Relaxed structures: Pm-3m TiRu(110) on C2/c Bi2Se3O10(100)

9 cells of TiRu(110) on 2 of Bi2Se3O10(100), with [1-1-2] along [010]; the film is strained by +0.9% and −1.2% in the plane and +0.2% along its normal. The learned potential PET-MAD placed the film on the substrate, for up to three pairs of terminations. DFT then relaxed up to 6 Å on each side of the interface, with the rest of the substrate held and the rest of the film rigid, and the same atoms of each slab alone.

The interface (24 Bi, 120 O, 54 Ru, 36 Se and 54 Ti atoms), relaxed in r2SCAN+rVV10:
288
Lattice="7.4169 0 0 0 16.0572 0 0 0 48" pbc="T T F"
O 2.731 4.581 6.568
O 2.731 12.61 6.568
O 4.825 6.294 7.091
O 4.825 14.323 7.091
Se 4.048 4.921 7.425
Se 4.048 12.95 7.425
O 5.055 3.587 7.64
O 5.055 11.616 7.64
O 6.053 1.399 8.857
O 6.053 9.428 8.857
Se 0.421 3.93 8.98
Se 6.616 7.856 9.021
Se 0.421 11.959 8.98
Se 6.616 15.885 9.021
O 3.583 4.991 9.104
O 3.583 13.019 9.104
O 0.79 5.569 9.236
O 0.79 13.597 9.236
Bi 4.644 2.897 9.82
Bi 4.644 10.926 9.82
O 1.562 3.025 9.861
Bi 2.533 6.809 9.923
O 1.562 11.053 9.861
Bi 2.533 14.838 9.923
O 5.446 7.113 10.033
O 5.446 15.141 10.033
O 0.48 0.028 10.226
O 6.557 3.883 10.195
O 0.48 8.057 10.226
O 6.557 11.911 10.195
O 2.877 0.779 11.489
O 2.877 8.808 11.489
O 5.398 1.629 11.737
O 4.517 4.747 11.668
O 2.052 5.735 11.712
O 5.398 9.657 11.737
O 4.517 12.776 11.668
O 2.052 13.764 11.712
Bi 0.954 1.98 11.808
Bi 0.954 10.009 11.808
Bi 6.289 6.097 11.874
Bi 6.289 14.125 11.874
O 2.705 3.248 12.489
O 2.705 11.277 12.489
Se 4.204 0.907 12.677
Se 3.153 4.854 12.726
O 4.59 7.267 12.677
Se 4.204 8.935 12.677
Se 3.153 12.882 12.726
O 4.59 15.296 12.677
O 0.087 3.872 13.146
O 7.329 7.886 13.146
O 0.087 11.901 13.146
O 7.329 15.915 13.146
O 1.726 1.313 14.259
O 5.691 5.327 14.259
O 1.726 9.341 14.259
O 5.691 13.355 14.259
Se 6.581 3.958 14.518
Se 0.836 7.972 14.518
Se 6.581 11.986 14.518
Se 0.836 16 14.518
O 5.691 2.588 14.777
O 1.726 6.603 14.777
O 5.691 10.617 14.777
O 1.726 14.631 14.777
O 7.329 0.029 15.891
O 0.087 4.043 15.891
O 7.329 8.057 15.891
O 0.087 12.072 15.891
Se 3.155 2.959 16.307
Se 4.262 6.973 16.307
Se 3.155 10.987 16.307
Se 4.262 15.002 16.307
O 4.645 0.603 16.363
O 2.772 4.617 16.363
O 4.645 8.632 16.363
O 2.772 12.646 16.363
Bi 6.337 1.843 17.172
Bi 1.079 5.857 17.172
Bi 6.337 9.871 17.172
Bi 1.079 13.885 17.172
O 1.956 2.198 17.267
O 5.461 6.212 17.267
O 1.956 10.227 17.267
O 5.461 14.241 17.267
O 4.435 3.033 17.521
O 2.982 7.047 17.521
O 4.435 11.062 17.521
O 2.982 15.076 17.521
O 6.691 3.907 18.783
O 0.726 7.921 18.783
O 6.691 11.935 18.783
O 0.726 15.95 18.783
O 5.665 0.728 19.036
O 1.752 4.742 19.036
O 5.665 8.756 19.036
O 1.752 12.771 19.036
Bi 2.629 1.083 19.132
Bi 4.788 5.097 19.132
Bi 2.629 9.112 19.132
Bi 4.788 13.126 19.132
O 0.937 2.323 19.941
O 6.48 6.337 19.941
O 0.937 10.351 19.941
O 6.48 14.366 19.941
Se 0.554 3.981 19.997
Se 6.863 7.996 19.997
Se 0.554 12.01 19.997
Se 6.863 16.024 19.997
O 3.621 2.897 20.413
O 3.796 6.911 20.413
O 3.621 10.925 20.413
O 3.796 14.94 20.413
O 1.982 0.337 21.527
O 5.434 4.352 21.527
O 1.982 8.366 21.527
O 5.434 12.38 21.527
Se 4.545 2.982 21.786
Se 2.872 6.997 21.786
Se 4.545 11.011 21.786
Se 2.872 15.025 21.786
O 5.434 1.613 22.044
O 1.982 5.627 22.044
O 5.434 9.642 22.044
O 1.982 13.656 22.044
O 3.621 3.068 23.158
O 3.796 7.082 23.158
O 3.621 11.097 23.158
O 3.796 15.111 23.158
Se 0.322 2.158 23.424
O 0.961 3.715 23.414
Se 0.56 10.117 23.402
O 0.969 11.73 23.487
Se 6.822 6.056 23.579
O 6.497 7.742 23.7
Se 6.821 14.168 23.775
O 6.302 2.618 24.29
Bi 2.671 4.836 24.345
O 1.743 9.276 24.279
Bi 4.734 8.868 24.416
Bi 2.708 12.985 24.408
O 6.542 15.787 24.41
O 5.613 5.34 24.527
O 5.773 13.159 24.584
O 1.289 1.435 24.664
O 6.708 10.191 24.735
O 0.695 6.062 24.765
O 0.798 14.074 24.821
Bi 4.755 0.926 25.126
O 4.238 3.189 25.886
O 2.966 6.899 25.972
O 4.489 11.097 26.05
Bi 1.008 8.168 26.12
O 1.869 11.588 26.083
Bi 6.316 3.908 26.19
Bi 0.537 0.239 26.302
O 1.811 3.86 26.27
O 5.43 7.802 26.274
Bi 6.659 11.67 26.364
O 6.289 1.571 26.579
O 2.774 14.211 26.58
O 5.162 15.21 26.707
O 2.727 1.355 26.852
O 2.808 9.323 26.932
Se 3.099 10.975 27.136
Se 2.979 3.01 27.174
O 4.77 5.423 27.245
Se 4.228 6.997 27.209
O 7.155 9.841 27.455
Se 3.848 14.84 27.722
O 4.485 13.414 28.564
Se 0.913 7.348 28.889
Se 0.636 2.739 28.991
Ti 7.016 9.648 29.29
O 5.189 9.365 29.474
O 3.636 1.274 29.644
O 2.688 10.414 29.622
O 0.212 11.389 29.564
O 1.028 15.484 29.6
O 5.231 4.135 29.663
Ti 1.933 0.896 30.426
Ti 4.409 13.373 30.533
Ti 4.424 2.704 30.583
Ti 6.841 4.469 30.668
Ti 4.634 8.031 30.738
Ti 1.799 11.589 30.728
Ti 2.041 6.187 30.807
Ru 2.006 8.809 30.803
Ti 6.935 15.18 30.768
Ru 1.904 3.63 30.949
Ru 4.312 10.699 30.876
Ru 6.743 12.561 30.948
Ru 2.008 14.194 30.929
Ru 4.509 15.981 30.929
Ru 6.903 1.844 30.988
Ru 4.372 5.461 30.979
Ru 6.968 7.102 30.951
Ru 0.707 0.021 32.947
Ti 5.616 0.878 32.939
Ti 0.741 2.683 32.941
Ti 0.712 8.088 32.911
Ti 3.214 9.849 32.906
Ti 5.658 11.624 32.903
Ti 0.711 13.403 32.916
Ti 3.187 15.161 32.863
Ru 3.179 1.8 32.961
Ru 5.68 3.577 32.983
Ti 3.241 4.47 32.969
Ru 0.731 5.366 32.998
Ti 5.663 6.252 32.968
Ru 3.175 7.17 32.981
Ru 5.674 8.936 32.975
Ru 0.716 10.716 32.973
Ru 3.198 12.487 32.966
Ru 5.647 14.282 33.001
Ru 4.417 0.016 35.136
Ti 1.962 0.893 35.093
Ru 6.902 1.793 35.131
Ti 4.432 2.678 35.103
Ru 1.966 3.581 35.138
Ti 6.915 4.475 35.105
Ru 4.435 5.373 35.136
Ti 1.955 6.281 35.084
Ru 6.903 7.16 35.137
Ti 4.431 8.065 35.081
Ru 1.953 8.948 35.127
Ti 6.895 9.841 35.102
Ru 4.429 10.722 35.129
Ti 1.953 11.614 35.068
Ru 6.896 12.501 35.13
Ti 4.418 13.395 35.077
Ru 1.95 14.291 35.12
Ti 6.895 15.17 35.09
Ru 0.721 0.019 37.253
Ti 5.662 0.91 37.276
Ru 3.193 1.803 37.253
Ti 0.717 2.694 37.276
Ru 5.665 3.588 37.253
Ti 3.19 4.478 37.276
Ru 0.721 5.372 37.253
Ti 5.662 6.262 37.276
Ru 3.193 7.156 37.253
Ti 0.717 8.046 37.276
Ru 5.665 8.94 37.253
Ti 3.19 9.83 37.276
Ru 0.721 10.724 37.253
Ti 5.662 11.614 37.276
Ru 3.193 12.508 37.253
Ti 0.717 13.399 37.276
Ru 5.665 14.292 37.253
Ti 3.19 15.183 37.276
Ru 4.43 0.019 39.422
Ru 6.902 1.803 39.422
Ru 1.957 3.587 39.422
Ru 4.43 5.371 39.422
Ru 6.902 7.156 39.422
Ru 1.957 8.94 39.422
Ru 4.43 10.724 39.422
Ru 6.902 12.508 39.422
Ru 1.957 14.292 39.422
Ti 1.96 0.911 39.486
Ti 4.432 2.696 39.486
Ti 6.904 4.48 39.486
Ti 1.96 6.264 39.486
Ti 4.432 8.048 39.486
Ti 6.904 9.832 39.486
Ti 1.96 11.616 39.486
Ti 4.432 13.4 39.486
Ti 6.904 15.184 39.486
Ru 0.725 0.022 41.449
Ru 3.197 1.807 41.449
Ru 5.67 3.591 41.449
Ru 0.725 5.375 41.449
Ru 3.197 7.159 41.449
Ru 5.67 8.943 41.449
Ru 0.725 10.727 41.449
Ru 3.197 12.511 41.449
Ru 5.67 14.296 41.449
Ti 5.672 0.909 41.617
Ti 0.727 2.693 41.617
Ti 3.2 4.477 41.617
Ti 5.672 6.261 41.617
Ti 0.727 8.045 41.617
Ti 3.2 9.829 41.617
Ti 5.672 11.613 41.617
Ti 0.727 13.398 41.617
Ti 3.2 15.182 41.617

The strained slab of Pm-3m TiRu(110) alone (54 Ru and 54 Ti atoms), relaxed in r2SCAN+rVV10:
108
Lattice="7.4169 0 0 0 16.0572 0 0 0 24" pbc="T T F"
Ti 2.077 0.954 6.573
Ti 4.549 2.738 6.573
Ti 7.021 4.522 6.573
Ti 2.077 6.306 6.573
Ti 4.549 8.09 6.573
Ti 7.021 9.874 6.573
Ti 2.077 11.659 6.573
Ti 4.549 13.443 6.573
Ti 7.021 15.227 6.573
Ru 4.548 0.062 6.732
Ru 7.021 1.846 6.732
Ru 2.076 3.63 6.732
Ru 4.548 5.414 6.732
Ru 7.021 7.198 6.732
Ru 2.076 8.983 6.732
Ru 4.548 10.767 6.732
Ru 7.021 12.551 6.732
Ru 2.076 14.335 6.732
Ti 5.785 0.954 8.722
Ti 0.84 2.738 8.722
Ti 3.312 4.522 8.722
Ti 5.785 6.306 8.722
Ti 0.84 8.091 8.722
Ti 3.312 9.875 8.722
Ti 5.785 11.659 8.722
Ti 0.84 13.443 8.722
Ti 3.312 15.227 8.722
Ru 0.84 0.062 8.769
Ru 3.312 1.846 8.769
Ru 5.785 3.63 8.769
Ru 0.84 5.414 8.769
Ru 3.312 7.199 8.769
Ru 5.785 8.983 8.769
Ru 0.84 10.767 8.769
Ru 3.312 12.551 8.769
Ru 5.785 14.335 8.769
Ru 4.548 0.062 10.923
Ti 2.076 0.954 10.907
Ru 7.021 1.846 10.923
Ti 4.548 2.738 10.907
Ru 2.076 3.63 10.923
Ti 7.021 4.522 10.907
Ru 4.548 5.414 10.923
Ti 2.076 6.307 10.907
Ru 7.021 7.198 10.923
Ti 4.548 8.091 10.907
Ru 2.076 8.982 10.923
Ti 7.021 9.875 10.907
Ru 4.548 10.767 10.923
Ti 2.076 11.659 10.907
Ru 7.021 12.551 10.923
Ti 4.548 13.443 10.907
Ru 2.076 14.335 10.923
Ti 7.021 15.227 10.907
Ru 0.841 0.063 13.057
Ti 5.782 0.953 13.08
Ru 3.313 1.847 13.057
Ti 0.838 2.737 13.08
Ru 5.785 3.631 13.057
Ti 3.31 4.521 13.08
Ru 0.841 5.415 13.057
Ti 5.782 6.306 13.08
Ru 3.313 7.199 13.057
Ti 0.838 8.09 13.08
Ru 5.785 8.983 13.057
Ti 3.31 9.874 13.08
Ru 0.841 10.767 13.057
Ti 5.782 11.658 13.08
Ru 3.313 12.552 13.057
Ti 0.838 13.442 13.08
Ru 5.785 14.336 13.057
Ti 3.31 15.226 13.08
Ru 4.55 0.062 15.226
Ru 7.022 1.847 15.226
Ru 2.078 3.631 15.226
Ru 4.55 5.415 15.226
Ru 7.022 7.199 15.226
Ru 2.078 8.983 15.226
Ru 4.55 10.767 15.226
Ru 7.022 12.552 15.226
Ru 2.078 14.336 15.226
Ti 2.08 0.955 15.29
Ti 4.552 2.739 15.29
Ti 7.025 4.523 15.29
Ti 2.08 6.307 15.29
Ti 4.552 8.091 15.29
Ti 7.025 9.876 15.29
Ti 2.08 11.66 15.29
Ti 4.552 13.444 15.29
Ti 7.025 15.228 15.29
Ru 0.846 0.066 17.253
Ru 3.318 1.85 17.253
Ru 5.79 3.634 17.253
Ru 0.846 5.418 17.253
Ru 3.318 7.202 17.253
Ru 5.79 8.987 17.253
Ru 0.846 10.771 17.253
Ru 3.318 12.555 17.253
Ru 5.79 14.339 17.253
Ti 5.792 0.952 17.421
Ti 0.848 2.736 17.421
Ti 3.32 4.52 17.421
Ti 5.792 6.304 17.421
Ti 0.848 8.088 17.421
Ti 3.32 9.873 17.421
Ti 5.792 11.657 17.421
Ti 0.848 13.441 17.421
Ti 3.32 15.225 17.421
